Relaxed crystal structures

Zr7Sb2N6 (P-3m1), relaxed in r2SCAN:
{"group": "P-3m1", "cell": {"a": 3.254, "c": 24.784}, "sites": [["Zr", "1a", 0, 0, 0], ["N", "2d", "1/3", "2/3", 0.0533], ["Zr", "2d", "2/3", "1/3", 0.1064], ["N", "2c", 0, 0, 0.1603], ["Zr", "2d", "1/3", "2/3", 0.2144], ["N", "2d", "2/3", "1/3", 0.2662], ["Zr", "2c", 0, 0, 0.3185], ["Sb", "2d", "1/3", "2/3", 0.4172]]}

Zr7Sn2N6 (P-3m1), relaxed in r2SCAN:
{"group": "P-3m1", "cell": {"a": 3.257, "c": 23.279}, "sites": [["Zr", "1a", 0, 0, 0], ["N", "2d", "1/3", "2/3", 0.0565], ["Zr", "2d", "2/3", "1/3", 0.1127], ["N", "2c", 0, 0, 0.171], ["Zr", "2d", "1/3", "2/3", 0.2279], ["N", "2d", "2/3", "1/3", 0.2824], ["Zr", "2c", 0, 0, 0.34], ["Sn", "2d", "1/3", "2/3", 0.4438]]}

Zr7Sn2N6 (P-3m1), relaxed in r2SCAN:
{"group": "P-3m1", "cell": {"a": 3.226, "c": 24.583}, "sites": [["Zr", "1a", 0, 0, 0], ["N", "2d", "1/3", "2/3", 0.0518], ["Zr", "2d", "2/3", "1/3", 0.1093], ["N", "2d", "1/3", "2/3", 0.167], ["Zr", "2c", 0, 0, 0.2195], ["N", "2d", "2/3", "1/3", 0.2715], ["Zr", "2d", "1/3", "2/3", 0.3267], ["Sn", "2d", "2/3", "1/3", 0.4315]]}

Zr7Sn2N6 (R-3m), relaxed in r2SCAN:
{"group": "R-3m", "cell": {"a": 3.238, "c": 70.614}, "sites": [["Zr", "3a", 0, 0, 0], ["N", "6c", 0, 0, 0.3513], ["Zr", "6c", 0, 0, 0.7047], ["N", "6c", 0, 0, 0.3914], ["Zr", "6c", 0, 0, 0.0762], ["N", "6c", 0, 0, 0.761], ["Zr", "6c", 0, 0, 0.447], ["Sn", "6c", 0, 0, 0.148]]}

Pb2Zr11N10 (R-3m), relaxed in r2SCAN:
{"group": "R-3m", "cell": {"a": 3.236, "c": 107.292}, "sites": [["Zr", "3a", 0, 0, 0], ["N", "6c", 0, 0, 0.6785], ["Zr", "6c", 0, 0, 0.3583], ["N", "6c", 0, 0, 0.7049], ["Zr", "6c", 0, 0, 0.0502], ["N", "6c", 0, 0, 0.3952], ["Zr", "6c", 0, 0, 0.7417], ["N", "6c", 0, 0, 0.4215], ["Zr", "6c", 0, 0, 0.1003], ["N", "6c", 0, 0, 0.7789], ["Zr", "6c", 0, 0, 0.4579], ["Pb", "6c", 0, 0, 0.1496]]}

Zr11Sn2N10 (R-3m), relaxed in r2SCAN:
{"group": "R-3m", "cell": {"a": 3.231, "c": 102.901}, "sites": [["Zr", "3a", 0, 0, 0], ["N", "6c", 0, 0, 0.679], ["Zr", "6c", 0, 0, 0.3595], ["N", "6c", 0, 0, 0.7066], ["Zr", "6c", 0, 0, 0.0523], ["N", "6c", 0, 0, 0.3979], ["Zr", "6c", 0, 0, 0.745], ["N", "6c", 0, 0, 0.4255], ["Zr", "6c", 0, 0, 0.1047], ["N", "6c", 0, 0, 0.7837], ["Zr", "6c", 0, 0, 0.4637], ["Sn", "6c", 0, 0, 0.154]]}

In2Zr9N8 (P-3m1), relaxed in r2SCAN:
{"group": "P-3m1", "cell": {"a": 3.234, "c": 29.009}, "sites": [["Zr", "1a", 0, 0, 0], ["N", "2d", "1/3", "2/3", 0.0467], ["Zr", "2d", "2/3", "1/3", 0.0922], ["N", "2c", 0, 0, 0.1356], ["Zr", "2d", "1/3", "2/3", 0.1839], ["N", "2c", 0, 0, 0.2327], ["Zr", "2d", "2/3", "1/3", 0.278], ["N", "2d", "1/3", "2/3", 0.322], ["Zr", "2c", 0, 0, 0.3674], ["In", "2d", "2/3", "1/3", 0.4539]]}

La2Zr3N6 (C2/m), relaxed in r2SCAN:
{"group": "C2/m", "cell": {"a": 5.771, "b": 9.929, "c": 6.219, "beta": 108.1}, "sites": [["La", "4g", 0, 0.1675, 0], ["Zr", "2c", 0, 0, 0.5], ["Zr", "4h", 0, 0.3355, 0.5], ["N", "4i", 0.2519, 0, 0.3075], ["N", "8j", 0.275, 0.3232, 0.2938]]}

Hg2Zr12N11 (P-3m1), relaxed in r2SCAN:
{"group": "P-3m1", "cell": {"a": 3.227, "c": 36.736}, "sites": [["N", "1a", 0, 0, 0], ["Zr", "2d", "1/3", "2/3", 0.0368], ["N", "2d", "2/3", "1/3", 0.0712], ["Zr", "2c", 0, 0, 0.1094], ["N", "2d", "2/3", "1/3", 0.1479], ["Zr", "2d", "1/3", "2/3", 0.1834], ["N", "2c", 0, 0, 0.2175], ["Zr", "2d", "2/3", "1/3", 0.2558], ["N", "2c", 0, 0, 0.2944], ["Zr", "2d", "1/3", "2/3", 0.3301], ["N", "2d", "2/3", "1/3", 0.365], ["Zr", "2c", 0, 0, 0.4009], ["Hg", "2d", "1/3", "2/3", 0.4667]]}

Pb2Zr11N10 (P-3m1), relaxed in r2SCAN:
{"group": "P-3m1", "cell": {"a": 3.235, "c": 35.758}, "sites": [["Zr", "1a", 0, 0, 0], ["N", "2d", "2/3", "1/3", 0.0355], ["Zr", "2d", "1/3", "2/3", 0.0751], ["N", "2d", "2/3", "1/3", 0.1147], ["Zr", "2c", 0, 0, 0.1506], ["N", "2d", "1/3", "2/3", 0.1857], ["Zr", "2d", "2/3", "1/3", 0.2251], ["N", "2d", "1/3", "2/3", 0.2648], ["Zr", "2c", 0, 0, 0.3012], ["N", "2d", "2/3", "1/3", 0.3369], ["Zr", "2d", "1/3", "2/3", 0.374], ["Pb", "2c", 0, 0, 0.449]]}

Pb2Zr11N10 (C2/m), relaxed in r2SCAN:
{"group": "C2/m", "cell": {"a": 5.599, "b": 3.238, "c": 35.848, "beta": 94.1}, "sites": [["Pb", "4i", 0.1997, 0, 0.4492], ["Zr", "2a", 0, 0, 0], ["Zr", "4i", 0.0688, 0, 0.1506], ["Zr", "4i", 0.1376, 0, 0.3011], ["Zr", "4i", 0.2306, 0, 0.7749], ["Zr", "4i", 0.3677, 0, 0.075], ["Zr", "4i", 0.4957, 0, 0.6261], ["N", "4i", 0.1794, 0, 0.6631], ["N", "4i", 0.2811, 0, 0.8853], ["N", "4i", 0.3172, 0, 0.9645], ["N", "4i", 0.4182, 0, 0.1857], ["N", "4i", 0.4543, 0, 0.2648]]}
